Relaxed point defects in Mg3CdSe4 (Pmn21)

Each is one defect in a periodic cell, named by the atoms that it adds and removes. Nearby atoms may have rearranged, and its site needn't be the most stable one. Unless it was free, the lattice is the bulk crystal's, which may come from another functional.

One Se vacancy (Cd6Mg18Se23, charge -2), relaxed in r2SCAN+rVV10:
47
Lattice="0 7.3269 -6.8643 8.4649 0 -6.8643 -8.4649 -7.3269 -6.8643" pbc="T T T"
Se -0.004 -1.334 -17.992
Mg 0.007 1.008 -16.832
Se 0.092 -6.093 -14.588
Se 6.25 4.82 -14.625
Se 2.116 -2.558 -14.546
Se -2.121 -2.534 -14.541
Cd -0.009 -0.547 -14.451
Se -3.966 1.268 -14.405
Se 3.925 1.273 -14.381
Mg -4.134 -1.215 -13.717
Mg -1.551 2.523 -13.716
Mg 1.492 2.514 -13.715
Mg -1.994 -4.907 -13.622
Se -0.013 -1.122 -11.355
Se 4.216 -1.305 -11.186
Se 6.412 2.414 -11.188
Se 1.94 -4.916 -11.081
Se -4.259 -1.294 -11.136
Se -2.157 2.434 -11.127
Se 2.084 2.462 -11.128
Se 4.257 6.033 -11.141
Se -1.941 -4.902 -11.03
Mg -2.031 -2.371 -10.369
Mg 2.004 -2.401 -10.405
Mg -0.033 1.223 -10.351
Cd 4.231 1.195 -10.253
Mg 2.13 4.861 -10.295
Cd -4.159 -6.105 -10.188
Mg -6.342 -2.51 -10.228
Cd -4.321 1.23 -10.171
Mg 6.346 4.811 -10.227
Se -2.203 -2.367 -7.788
Se 2.162 -2.4 -7.809
Se -0.051 1.333 -7.742
Se 2.234 4.864 -7.734
Se 4.307 1.214 -7.569
Mg -4.326 -1.222 -6.917
Cd -0.01 -1.209 -6.902
Mg 4.218 -1.242 -6.858
Mg -2.277 2.387 -6.906
Mg 2.134 2.437 -6.892
Cd -0.007 6.023 -6.89
Mg -6.215 -4.944 -6.798
Se 2.12 2.406 -4.305
Se -0.007 -1.243 -4.205
Mg -2.153 -2.487 -3.461
Mg 0.024 1.204 -3.429

One Se vacancy (Cd6Mg18Se23, charge -1, atomic moments summing to 0.3 μB), relaxed in r2SCAN+rVV10:
47
Lattice="0 7.3269 -6.8643 8.4649 0 -6.8643 -8.4649 -7.3269 -6.8643" pbc="T T T"
Se -0.001 -1.329 -17.961
Mg 0.006 1.029 -16.936
Se 0.059 -6.059 -14.583
Se 6.269 4.839 -14.608
Se -2.082 -2.431 -14.54
Se 2.077 -2.448 -14.542
Se 4.036 1.227 -14.432
Se -4.056 1.283 -14.429
Cd -0.004 -0.443 -14.293
Mg -2.028 -4.851 -13.663
Mg -4.165 -1.206 -13.729
Mg -1.732 2.419 -13.731
Mg 1.713 2.401 -13.735
Se -0.006 -1.131 -11.33
Se 4.219 -1.322 -11.181
Se 6.39 2.427 -11.161
Se 4.239 6.024 -11.157
Se -1.965 -4.912 -11.062
Se 1.974 -4.914 -11.085
Se -4.238 -1.309 -11.146
Se -2.1 2.433 -11.144
Se 2.053 2.448 -11.149
Mg -2.028 -2.4 -10.375
Mg 2.014 -2.413 -10.39
Mg -0.023 1.193 -10.29
Cd 4.213 1.18 -10.275
Mg 2.116 4.859 -10.298
Cd -4.184 -6.121 -10.229
Mg -6.329 -2.499 -10.229
Cd -4.279 1.209 -10.239
Mg 6.331 4.827 -10.229
Se -2.152 -2.471 -7.783
Se 2.129 -2.484 -7.788
Se -0.04 1.312 -7.708
Se 2.209 4.867 -7.731
Se 4.282 1.221 -7.594
Mg -4.269 -1.268 -6.912
Mg 4.199 -1.251 -6.874
Cd -0.01 -1.216 -6.872
Mg -2.232 2.418 -6.872
Mg 2.132 2.447 -6.867
Cd -0.002 6.074 -6.874
Mg -6.285 -4.866 -6.817
Se 2.102 2.423 -4.29
Se -0.01 -1.236 -4.194
Mg -2.139 -2.481 -3.446
Mg 0.008 1.212 -3.424

One Mg vacancy (Cd6Mg17Se24, charge -2), relaxed in r2SCAN+rVV10:
47
Lattice="0 7.3269 -6.8643 8.4649 0 -6.8643 -8.4649 -7.3269 -6.8643" pbc="T T T"
Se 0.004 -1.225 -17.921
Mg 0.061 1.259 -17.178
Se 0.077 -5.971 -14.554
Se 2.171 -2.587 -14.564
Se -2.178 -2.46 -14.578
Se -0.017 1.292 -14.586
Se 6.315 4.864 -14.602
Se 4.255 1.204 -14.486
Se -4.331 1.266 -14.424
Mg -2.039 -4.907 -13.751
Cd 0.102 -1.265 -13.793
Mg -2.197 2.39 -13.763
Mg 2.118 2.438 -13.778
Mg -4.225 -1.141 -13.746
Se 2.051 -4.87 -11.253
Se -2.076 -4.89 -11.163
Se -4.236 -1.301 -11.159
Se 4.224 -1.292 -11.175
Se -2.076 2.452 -11.163
Se 2.067 2.471 -11.186
Se 6.413 2.467 -11.164
Se 4.236 6.049 -11.163
Se 0.004 -1.221 -11.075
Mg -2.119 -2.466 -10.324
Mg 2.104 -2.545 -10.341
Cd -4.347 1.243 -10.324
Mg -0.012 1.216 -10.325
Cd 4.239 1.205 -10.299
Mg 2.12 4.887 -10.293
Mg 6.357 4.892 -10.273
Mg -6.346 -2.459 -10.209
Cd -4.228 -6.094 -10.134
Se -2.169 -2.473 -7.741
Se 2.178 -2.453 -7.739
Se 0.017 1.295 -7.745
Se 2.164 4.867 -7.733
Se 4.24 1.227 -7.636
Mg -4.316 -1.281 -6.917
Cd -0.015 -1.223 -6.868
Mg 4.25 -1.219 -6.865
Mg -2.107 2.451 -6.869
Cd 0.011 6.244 -6.878
Mg 2.132 2.471 -6.846
Se 2.073 2.454 -4.306
Se -0.004 -1.204 -4.199
Mg -2.126 -2.461 -3.45
Mg 0.016 1.244 -3.323

One Mg vacancy (Cd6Mg17Se24, charge -1, atomic moments summing to 0.6 μB), relaxed in r2SCAN+rVV10:
47
Lattice="0 7.3269 -6.8643 8.4649 0 -6.8643 -8.4649 -7.3269 -6.8643" pbc="T T T"
Se 0.014 -1.234 -17.913
Mg 0.046 1.249 -17.195
Se 2.184 -2.565 -14.581
Se -2.203 -2.436 -14.579
Se -0.001 1.248 -14.602
Se 6.311 4.864 -14.59
Se 0.075 -5.95 -14.539
Se 4.238 1.186 -14.509
Se -4.325 1.304 -14.452
Mg -2.161 2.408 -13.754
Mg 2.116 2.433 -13.761
Mg -2.068 -4.882 -13.732
Cd 0.046 -1.285 -13.746
Mg -4.274 -1.137 -13.73
Se 2.038 -4.85 -11.27
Se -2.077 -4.879 -11.156
Se 4.227 -1.297 -11.164
Se -2.072 2.455 -11.168
Se 2.067 2.466 -11.181
Se 6.418 2.461 -11.154
Se 4.236 6.044 -11.161
Se -4.241 -1.29 -11.15
Se 0.005 -1.221 -11.069
Mg -6.341 -2.501 -10.28
Mg -2.115 -2.459 -10.319
Mg 2.105 -2.519 -10.323
Mg -0.008 1.221 -10.315
Cd 4.238 1.207 -10.298
Cd -4.328 1.259 -10.343
Mg 2.118 4.882 -10.295
Mg 6.352 4.885 -10.282
Cd -4.228 -6.11 -10.182
Se -2.138 -2.479 -7.744
Se 2.178 -2.465 -7.733
Se 0.008 1.293 -7.743
Se 2.151 4.876 -7.731
Se 4.247 1.229 -7.637
Mg -4.241 -1.288 -6.879
Cd 0.007 -1.21 -6.851
Mg 4.243 -1.215 -6.865
Mg -2.114 2.442 -6.862
Mg 2.128 2.464 -6.87
Cd 0 6.231 -6.873
Se 2.076 2.428 -4.323
Se -0.003 -1.205 -4.187
Mg -2.12 -2.459 -3.439
Mg 0.022 1.237 -3.336

One interstitial Se atom (Cd6Mg18Se25, charge -2), loosely relaxed in r2SCAN+rVV10:
49
Lattice="0 7.3269 -6.8643 8.4649 0 -6.8643 -8.4649 -7.3269 -6.8643" pbc="T T T"
Se 0.03 -1.145 -17.927
Se 2.563 2.169 -17.65
Mg 0.009 1.429 -17.314
Se 0.004 1.264 -14.683
Se 0.005 -6.108 -14.638
Se -2.192 -2.404 -14.617
Se 2.214 -2.447 -14.581
Se 6.258 4.88 -14.59
Se 4.392 1.157 -14.381
Se -4.379 1.234 -14.253
Mg 2.162 2.423 -13.952
Mg -2.106 2.411 -13.815
Mg -4.242 -1.239 -13.684
Mg -1.972 -4.803 -13.463
Cd 0.015 -1.202 -13.532
Se 0.007 -3.743 -12.032
Se 2.146 2.553 -11.314
Se -4.091 -1.517 -11.15
Se 4.118 -1.298 -11.151
Se -1.978 2.576 -11.228
Se 4.143 6.019 -11.186
Se 6.34 2.545 -11.092
Se -2.535 -5.217 -10.913
Se -0.021 -0.779 -10.855
Mg -1.871 -2.695 -10.477
Mg 1.894 -2.591 -10.482
Mg -6.327 -2.41 -10.252
Cd 4.176 1.217 -10.272
Mg 2.061 4.886 -10.335
Mg 6.335 5 -10.285
Cd -3.765 0.913 -10.172
Mg 0.097 1.577 -10.203
Cd -4.658 -6.255 -10
Se -2.118 -2.504 -7.837
Se 2.157 -2.441 -7.84
Se 2.158 4.848 -7.758
Se 4.323 1.281 -7.609
Se 0.055 1.383 -7.637
Mg -4.162 -1.298 -6.856
Cd -0.003 -1.213 -6.944
Mg 4.178 -1.175 -6.889
Mg -2.067 2.506 -6.769
Mg 2.21 2.467 -6.798
Cd -0.007 6.103 -6.843
Mg -6.495 -4.815 -6.496
Se 1.901 2.505 -4.271
Se -0.074 -1.213 -4.248
Mg -2.224 -2.408 -3.438
Mg -0.111 1.217 -3.431

One interstitial Se atom (Cd6Mg18Se25, charge -1, atomic moments summing to 0.6 μB), loosely relaxed in r2SCAN+rVV10:
49
Lattice="0 7.3269 -6.8643 8.4649 0 -6.8643 -8.4649 -7.3269 -6.8643" pbc="T T T"
Se 0.056 -1.172 -17.917
Se 2.511 2.247 -17.755
Mg 0.069 1.346 -17.255
Se -0.016 -6.124 -14.666
Se 0.004 1.301 -14.661
Se -2.213 -2.378 -14.638
Se 6.266 4.866 -14.585
Se 2.144 -2.477 -14.506
Se 4.331 1.155 -14.394
Se -4.351 1.26 -14.29
Mg -2.101 2.44 -13.772
Mg 2.148 2.437 -13.847
Mg -2.05 -4.823 -13.651
Mg -4.25 -1.215 -13.665
Cd -0.038 -1.162 -13.581
Se -0.22 -3.817 -11.979
Se 2.166 2.565 -11.258
Se -1.954 2.545 -11.198
Se 4.18 6.037 -11.199
Se -4.122 -1.464 -11.12
Se 4.175 -1.305 -11.142
Se 6.373 2.538 -11.112
Se -2.442 -5.205 -11.018
Se 0.067 -0.832 -10.908
Mg -1.911 -2.578 -10.414
Mg 1.985 -2.552 -10.403
Cd 4.216 1.208 -10.302
Mg 2.095 4.907 -10.307
Mg 6.353 4.985 -10.307
Mg -6.326 -2.432 -10.203
Cd -3.828 0.99 -10.171
Mg 0.126 1.533 -10.19
Cd -4.623 -6.286 -10.008
Se -2.138 -2.489 -7.815
Se 2.16 -2.457 -7.8
Se 2.169 4.868 -7.737
Se 4.273 1.262 -7.644
Se 0.038 1.362 -7.635
Cd 0.001 -1.218 -6.92
Mg 4.193 -1.182 -6.907
Mg -4.197 -1.299 -6.841
Mg -2.097 2.483 -6.791
Mg 2.187 2.476 -6.816
Cd -0.013 6.087 -6.838
Mg -6.543 -4.865 -6.569
Se 1.976 2.502 -4.268
Se -0.036 -1.22 -4.24
Mg -0.071 1.216 -3.47
Mg -2.169 -2.419 -3.426

One interstitial Cd atom (Cd7Mg18Se24, charge +1, atomic moments summing to 0.6 μB), loosely relaxed in r2SCAN+rVV10:
49
Lattice="0 7.3269 -6.8643 8.4649 0 -6.8643 -8.4649 -7.3269 -6.8643" pbc="T T T"
Se -0.003 -1.28 -17.933
Mg -0.047 1.133 -17.176
Se -0.115 -6.112 -14.619
Se -2.163 -2.487 -14.584
Se 2.18 -2.49 -14.592
Se 0.117 1.212 -14.631
Se 6.275 4.861 -14.607
Se -4.213 1.19 -14.502
Se 4.256 1.303 -14.535
Mg -1.958 2.36 -13.847
Mg -2.154 -4.883 -13.686
Mg -4.227 -1.262 -13.724
Cd -0.002 -1.27 -13.703
Mg 2.14 2.475 -13.711
Se 2.018 -4.909 -11.202
Se -4.233 -1.335 -11.158
Se 4.228 -1.234 -11.158
Se -2.004 2.422 -11.181
Se 6.396 2.449 -11.169
Se 2.06 2.453 -11.161
Se 4.234 5.981 -11.151
Se -2.068 -4.89 -11.124
Se -0.007 -1.239 -11.056
Cd -4.24 -6.176 -10.318
Mg -6.355 -2.487 -10.305
Mg -2.113 -2.475 -10.294
Mg 2.081 -2.454 -10.27
Cd -4.23 1.137 -10.296
Mg 6.349 4.842 -10.282
Mg 2.115 4.854 -10.271
Mg 0.067 1.175 -10.243
Cd 4.231 1.308 -10.194
Se -2.145 -2.463 -7.721
Se 2.169 -2.466 -7.732
Se 0.001 1.295 -7.703
Se 2.17 4.841 -7.711
Se 4.205 1.209 -7.561
Mg -6.482 -4.992 -7.007
Mg -4.222 -1.089 -6.943
Mg -2.091 2.478 -6.855
Cd -0.01 6.049 -6.852
Cd 0.027 -1.2 -6.845
Mg 4.229 -1.238 -6.841
Mg 2.103 2.447 -6.811
Cd -4.226 -3.709 -5.668
Se 2.056 2.424 -4.25
Se 0.016 -1.245 -4.198
Mg -2.079 -2.439 -3.411
Mg -0.032 1.191 -3.449

Se in place of one Mg atom (Cd6Mg17Se25, charge -2), loosely relaxed in r2SCAN+rVV10:
48
Lattice="0 7.3269 -6.8643 8.4649 0 -6.8643 -8.4649 -7.3269 -6.8643" pbc="T T T"
Se 0.006 -0.433 -16.861
Se 6.218 4.899 -14.812
Se -0.015 -5.85 -14.641
Se 2.194 -2.481 -14.468
Se -4.256 1.217 -14.46
Se 0.016 1.262 -14.544
Se 4.307 1.28 -14.494
Se -2.194 -2.467 -14.441
Mg -2.098 2.425 -13.8
Mg 2.121 2.431 -13.792
Mg -4.259 -1.203 -13.658
Cd 0.008 -1.19 -13.606
Mg -2.143 -4.851 -13.522
Se 4.181 -1.205 -11.168
Se -2.058 2.476 -11.219
Se 2.052 2.474 -11.204
Se 4.351 6.069 -11.181
Se 1.968 -4.848 -11.056
Se -4.311 -1.236 -11.09
Se 6.316 2.546 -11.076
Se -1.954 -4.861 -11.028
Se -0.03 -1.178 -10.924
Mg 2.201 4.914 -10.46
Cd -4.127 -6.044 -10.294
Mg -2.19 -2.476 -10.309
Mg 2.109 -2.477 -10.296
Cd -4.313 1.332 -10.33
Mg -0.015 1.285 -10.271
Mg -6.513 -2.258 -10.173
Cd 4.211 1.268 -10.211
Mg 6.524 5.084 -10.154
Se 2.257 4.882 -7.921
Se -2.177 -2.424 -7.695
Se 2.186 -2.419 -7.686
Se 0 1.413 -7.68
Se 4.201 1.283 -7.556
Cd 0.012 6.253 -7.414
Mg -4.241 -1.159 -6.865
Mg 4.273 -1.173 -6.869
Cd 0 -1.139 -6.91
Mg -2.115 2.6 -6.788
Mg 2.111 2.589 -6.763
Mg -6.316 -4.862 -6.69
Se 0.004 5.237 -5.03
Se 0.023 -1.131 -4.219
Se 2.153 2.525 -4.202
Mg -2.148 -2.418 -3.618
Mg 0.001 1.366 -3.48

Se in place of one Mg atom (Cd6Mg17Se25, charge -4), loosely relaxed in r2SCAN+rVV10:
48
Lattice="0 7.3269 -6.8643 8.4649 0 -6.8643 -8.4649 -7.3269 -6.8643" pbc="T T T"
Se 0.016 -0.555 -17.617
Se 0.003 -5.922 -14.731
Se -2.113 -2.404 -14.691
Se 2.151 -2.364 -14.687
Se 6.299 5.078 -14.631
Se 0.021 1.428 -14.549
Se 4.319 1.377 -14.48
Se -4.11 1.273 -14.412
Cd 0.002 -1.057 -13.78
Mg -2.092 -4.792 -13.717
Mg -4.154 -1.181 -13.736
Mg -2.032 2.536 -13.655
Mg 2.116 2.495 -13.714
Se 2.01 -4.806 -11.265
Se -1.776 -4.75 -11.215
Se -4.301 -1.218 -11.157
Se 4.114 -1.231 -11.189
Se -0.058 -1.139 -11.07
Se -2.14 2.646 -11.093
Se 1.907 2.629 -11.147
Se 4.383 5.974 -11.145
Se 5.921 2.268 -10.926
Se -5.898 -5.004 -10.843
Mg -6.624 -2.406 -10.49
Mg 6.689 4.865 -10.482
Mg -2.201 -2.452 -10.361
Mg 2.041 -2.496 -10.365
Cd -4.38 1.34 -10.327
Mg -0.111 1.309 -10.346
Mg 2.151 5.056 -10.274
Cd -3.685 -6.173 -10.233
Cd 3.823 1.17 -10.03
Se 2.175 -2.4 -7.754
Se -0.011 1.329 -7.805
Se -2.222 -2.378 -7.738
Se 2.189 5.03 -7.737
Se 4.084 1.342 -7.415
Mg -6.318 -4.794 -6.934
Mg -4.295 -1.09 -6.911
Cd -0.018 -1.143 -6.913
Mg 4.224 -1.134 -6.818
Mg -2 2.656 -6.622
Mg 1.969 2.652 -6.535
Cd 0.03 6.352 -6.502
Se -0.012 3.699 -5.228
Se 0.021 -1.018 -4.248
Mg 0.014 1.579 -3.614
Mg -2.133 -2.222 -3.439

Se in place of one Mg atom (Cd6Mg17Se25, charge +1, atomic moments summing to 0.6 μB), relaxed in r2SCAN+rVV10:
48
Lattice="0 7.3269 -6.8643 8.4649 0 -6.8643 -8.4649 -7.3269 -6.8643" pbc="T T T"
Se -0.009 -1.357 -17.978
Se -0.035 1.242 -17.656
Se 0.013 -6.044 -14.565
Se -2.157 -2.447 -14.571
Se 2.177 -2.448 -14.555
Se 0.007 1.298 -14.61
Se 6.28 4.85 -14.595
Se -4.219 1.219 -14.456
Se 4.255 1.214 -14.446
Mg -2.132 -4.881 -13.822
Mg -4.23 -1.229 -13.722
Cd 0.008 -1.181 -13.726
Mg -2.099 2.462 -13.731
Mg 2.129 2.451 -13.74
Se -2.212 -4.835 -11.191
Se 2.178 -4.824 -11.155
Se -4.21 -1.295 -11.157
Se 2.059 2.446 -11.179
Se -2.046 2.469 -11.165
Se 4.208 6.032 -11.172
Se 4.232 -1.316 -11.141
Se 0 -1.213 -11.067
Se 6.396 2.466 -11.132
Mg 0.007 1.229 -10.277
Cd 4.219 1.197 -10.303
Mg 2.099 4.851 -10.314
Cd -4.369 -6.187 -10.213
Mg -6.281 -2.442 -10.227
Mg -2.092 -2.386 -10.234
Mg 2.103 -2.373 -10.23
Cd -4.11 1.157 -10.202
Mg 6.261 4.853 -10.25
Se -2.151 -2.452 -7.701
Se 2.158 -2.459 -7.695
Se 0.002 1.295 -7.716
Se 2.198 4.849 -7.748
Se 4.221 1.212 -7.64
Cd 0.009 6.066 -6.961
Mg -6.335 -4.865 -6.901
Mg 4.234 -1.221 -6.873
Mg 2.119 2.449 -6.871
Mg -4.214 -1.227 -6.83
Cd 0.009 -1.19 -6.812
Mg -2.096 2.456 -6.834
Se 2.057 2.516 -4.294
Se 0 -1.199 -4.161
Mg -2.109 -2.45 -3.423
Mg 0 1.244 -3.414

Se in place of one Mg atom (Cd6Mg17Se25, charge -1, atomic moments summing to 0.6 μB), loosely relaxed in r2SCAN+rVV10:
48
Lattice="0 7.3269 -6.8643 8.4649 0 -6.8643 -8.4649 -7.3269 -6.8643" pbc="T T T"
Se 0.111 -1.814 -18.369
Se -0.401 0.086 -16.835
Se 6.282 4.909 -14.698
Se 0.016 -5.935 -14.638
Se 2.134 -2.413 -14.604
Se -2.156 -2.492 -14.479
Se -4.268 1.234 -14.484
Se 4.261 1.281 -14.502
Se -0.058 1.343 -14.393
Mg 2.126 2.479 -13.765
Mg -4.211 -1.195 -13.685
Mg -2.189 2.495 -13.695
Mg -2.108 -4.903 -13.616
Cd -0.022 -1.171 -13.607
Se 4.217 -1.233 -11.199
Se 2.057 2.481 -11.184
Se 4.285 6.044 -11.187
Se -2.007 -4.894 -11.084
Se 1.977 -4.843 -11.134
Se -4.171 -1.238 -11.123
Se -2.083 2.494 -11.14
Se 6.351 2.559 -11.123
Se 0.029 -1.198 -10.957
Mg 2.154 4.902 -10.386
Cd -4.171 -6.105 -10.294
Mg -6.216 -2.499 -10.294
Mg -2.081 -2.483 -10.282
Mg 2.155 -2.492 -10.316
Cd -4.338 1.331 -10.324
Mg -0.014 1.267 -10.304
Cd 4.238 1.253 -10.291
Mg 6.427 5.062 -10.168
Se 2.259 4.865 -7.83
Se -2.186 -2.419 -7.707
Se 2.182 -2.419 -7.723
Se -0.011 1.361 -7.721
Se 4.247 1.242 -7.628
Cd 0.054 6.182 -7.218
Mg -4.261 -1.159 -6.899
Cd 0.003 -1.164 -6.89
Mg 4.256 -1.193 -6.877
Mg 2.135 2.483 -6.881
Mg -6.331 -4.812 -6.767
Mg -2.117 2.54 -6.827
Se 2.12 2.425 -4.323
Se 0.013 -1.156 -4.21
Mg -2.131 -2.404 -3.524
Mg -0.027 1.319 -3.476

Se in place of one Mg atom (Cd6Mg17Se25, charge -3, atomic moments summing to 0.6 μB), loosely relaxed in r2SCAN+rVV10:
48
Lattice="0 7.3269 -6.8643 8.4649 0 -6.8643 -8.4649 -7.3269 -6.8643" pbc="T T T"
Se 0.018 -0.611 -17.787
Se 0.007 -5.847 -14.72
Se -2.108 -2.391 -14.651
Se 2.143 -2.352 -14.663
Se 0.024 1.385 -14.659
Se 6.275 5.087 -14.66
Se 4.317 1.385 -14.479
Se -4.121 1.292 -14.413
Mg -2.119 -4.792 -13.691
Mg -4.156 -1.154 -13.723
Cd 0.007 -1.031 -13.717
Mg -1.996 2.514 -13.686
Mg 2.089 2.474 -13.742
Se 1.991 -4.873 -11.222
Se -1.793 -4.826 -11.186
Se 4.101 -1.278 -11.201
Se 1.92 2.578 -11.159
Se 4.341 5.968 -11.161
Se -4.253 -1.231 -11.147
Se -2.101 2.608 -11.114
Se -0.047 -1.138 -11.024
Se 5.983 2.255 -10.967
Se -5.947 -5.012 -10.894
Mg -6.486 -2.414 -10.423
Mg 6.542 4.832 -10.401
Mg -2.161 -2.494 -10.336
Mg 2.031 -2.536 -10.342
Cd -4.338 1.342 -10.317
Mg -0.094 1.309 -10.255
Mg 2.124 5.009 -10.306
Cd -3.752 -6.194 -10.218
Cd 3.865 1.127 -10.083
Se 2.202 5.04 -7.761
Se -2.202 -2.382 -7.725
Se 2.158 -2.398 -7.737
Se -0.015 1.399 -7.693
Se 4.083 1.365 -7.461
Mg -6.3 -4.774 -6.884
Mg -4.276 -1.084 -6.918
Cd -0.019 -1.125 -6.885
Mg 4.2 -1.109 -6.838
Cd 0.019 6.377 -6.748
Mg -2.039 2.713 -6.637
Mg 1.987 2.707 -6.552
Se -0.011 3.948 -5.108
Se 0.012 -1.024 -4.218
Mg 0.022 1.566 -3.579
Mg -2.142 -2.261 -3.478

Mg in place of one Se atom (Cd6Mg19Se23, charge +2), loosely relaxed in r2SCAN+rVV10:
48
Lattice="0 7.3269 -6.8643 8.4649 0 -6.8643 -8.4649 -7.3269 -6.8643" pbc="T T T"
Se 0.002 -1.126 -17.822
Mg 0.034 1.142 -16.125
Se 0.002 -6.009 -14.523
Se -2.052 -2.282 -14.494
Se 2.057 -2.282 -14.484
Se 6.216 4.81 -14.529
Se 4.237 1.143 -14.439
Se -4.216 1.258 -14.448
Cd -0.001 -0.526 -13.767
Mg -2.217 -4.699 -13.735
Mg -4.209 -1.193 -13.671
Mg -2.104 2.386 -13.595
Mg 2.227 2.41 -13.56
Mg 0.006 -6.201 -12.074
Se -4.203 -1.354 -11.112
Se 4.222 -1.339 -11.108
Se 0.007 -1.157 -11.126
Se -2.053 2.418 -11.07
Se 2.031 2.421 -11.052
Se 4.206 6.018 -11.122
Se -1.934 -4.963 -10.996
Se 1.966 -4.971 -11.006
Se 6.369 2.487 -11.036
Cd -4.267 -6.163 -10.255
Mg -2.032 -2.428 -10.28
Mg 2.059 -2.425 -10.29
Mg -6.316 -2.42 -10.173
Cd -4.191 1.123 -10.229
Cd 4.215 1.16 -10.21
Mg 2.108 4.85 -10.239
Mg 6.305 4.907 -10.189
Mg -0.013 1.183 -10.119
Se -2.105 -2.586 -7.705
Se 2.098 -2.574 -7.707
Se 2.225 4.832 -7.667
Se -0.017 1.257 -7.566
Se 4.235 1.213 -7.536
Cd -0.02 5.909 -6.984
Mg -6.253 -4.693 -6.884
Mg -4.185 -1.307 -6.816
Mg 4.154 -1.255 -6.821
Mg 2.112 2.428 -6.763
Cd -0.01 -1.262 -6.744
Mg -2.148 2.413 -6.741
Se 2.072 2.501 -4.188
Se -0.019 -1.243 -4.083
Mg -0.013 1.221 -3.48
Mg -2.145 -2.484 -3.369

Mg in place of one Se atom (Cd6Mg19Se23, charge +4), relaxed in r2SCAN+rVV10:
48
Lattice="0 7.3269 -6.8643 8.4649 0 -6.8643 -8.4649 -7.3269 -6.8643" pbc="T T T"
Se -0.055 -1.449 -17.955
Mg -0.421 0.83 -17.116
Se 0.235 1.096 -14.709
Se -2.185 -2.472 -14.554
Se 4.247 1.452 -14.596
Se -0.122 -6.117 -14.483
Se 6.198 4.89 -14.521
Se 2.255 -2.552 -14.385
Se -4.189 1.316 -14.336
Mg -1.79 2.305 -13.941
Mg -2.223 -4.887 -13.729
Mg -4.263 -1.248 -13.733
Mg 2.105 2.522 -13.72
Cd -0.047 -1.341 -13.602
Se 4.128 -1.45 -11.261
Se -2.213 2.57 -11.339
Se -4.289 -1.41 -11.157
Se 2.006 2.408 -11.182
Se -2.072 -4.873 -11.136
Se 6.288 2.329 -11.126
Se -0.215 -1.107 -10.983
Se 4.194 5.968 -11.012
Cd -4.184 -6.199 -10.297
Mg -0.095 1.359 -10.251
Mg -2.195 -2.526 -10.194
Mg -6.393 -2.425 -10.18
Cd -3.779 0.866 -10.185
Cd 4.13 1.264 -10.155
Mg 6.285 4.722 -10.244
Mg 2.079 4.789 -10.191
Mg 1.971 -1.758 -9.993
Mg -6.444 -5.031 -8.176
Se -0.052 1.3 -7.692
Se -2.299 -2.494 -7.603
Se 2.049 -2.401 -7.613
Se 2.166 4.783 -7.634
Se 4.123 1.165 -7.53
Mg -4.272 -0.876 -6.944
Cd -0.017 6.004 -6.896
Mg -2.081 2.525 -6.79
Mg 4.17 -1.244 -6.695
Cd -0.102 -1.148 -6.704
Mg 2.048 2.412 -6.702
Mg -4.202 -3.658 -6.028
Se -0.048 -1.333 -4.101
Se 1.985 2.382 -3.99
Mg -2.181 -2.407 -3.294
Mg -0.215 1.058 -3.325

Mg in place of one Se atom (Cd6Mg19Se23, charge -2), loosely relaxed in r2SCAN+rVV10:
48
Lattice="0 7.3269 -6.8643 8.4649 0 -6.8643 -8.4649 -7.3269 -6.8643" pbc="T T T"
Se -0.005 -1.017 -17.935
Mg 0.303 1.684 -17.473
Cd 3.909 2.74 -16.039
Se 0.101 1.278 -14.837
Se 2.043 -2.548 -14.653
Se -2.235 -2.435 -14.624
Se 6.23 4.752 -14.633
Se 0.011 -6.05 -14.542
Se -4.317 1.272 -14.477
Mg -2.019 2.43 -14.051
Mg -2.169 -4.89 -13.809
Cd -0.052 -1.129 -13.774
Se 4.179 1.117 -13.809
Mg -4.287 -1.21 -13.743
Mg 1.956 2.443 -13.521
Mg -4.289 1.524 -11.606
Se -1.799 2.448 -11.501
Se -2.107 -4.822 -11.254
Se 4.15 5.95 -11.279
Se -4.273 -1.118 -11.172
Se 4.049 -1.54 -11.104
Se 0.018 -1.25 -11.119
Se 2.008 2.467 -10.978
Se 6.461 2.551 -11.001
Cd 4.241 1.074 -10.554
Mg 1.864 -3.072 -10.495
Mg -6.387 -2.377 -10.373
Mg -2.16 -2.398 -10.437
Cd -4.207 -6.17 -10.322
Mg -0.029 1.131 -10.274
Mg 2.026 4.915 -10.303
Mg 6.341 5.031 -10.312
Se -2.245 -2.435 -7.844
Se 4.21 1.161 -7.766
Se 2.03 -2.53 -7.737
Se -0.081 1.276 -7.708
Se 2.119 4.861 -7.74
Mg 4.128 -1.276 -6.974
Mg 2.113 2.406 -6.943
Mg -4.356 -1.426 -6.802
Cd -0.09 -1.243 -6.812
Cd -0.08 6.078 -6.838
Mg -2.119 2.416 -6.673
Mg -6.462 -4.813 -6.475
Se 2.059 2.514 -4.375
Se -0.134 -1.183 -4.137
Mg -2.223 -2.623 -3.515
Mg 0.061 1.276 -3.372
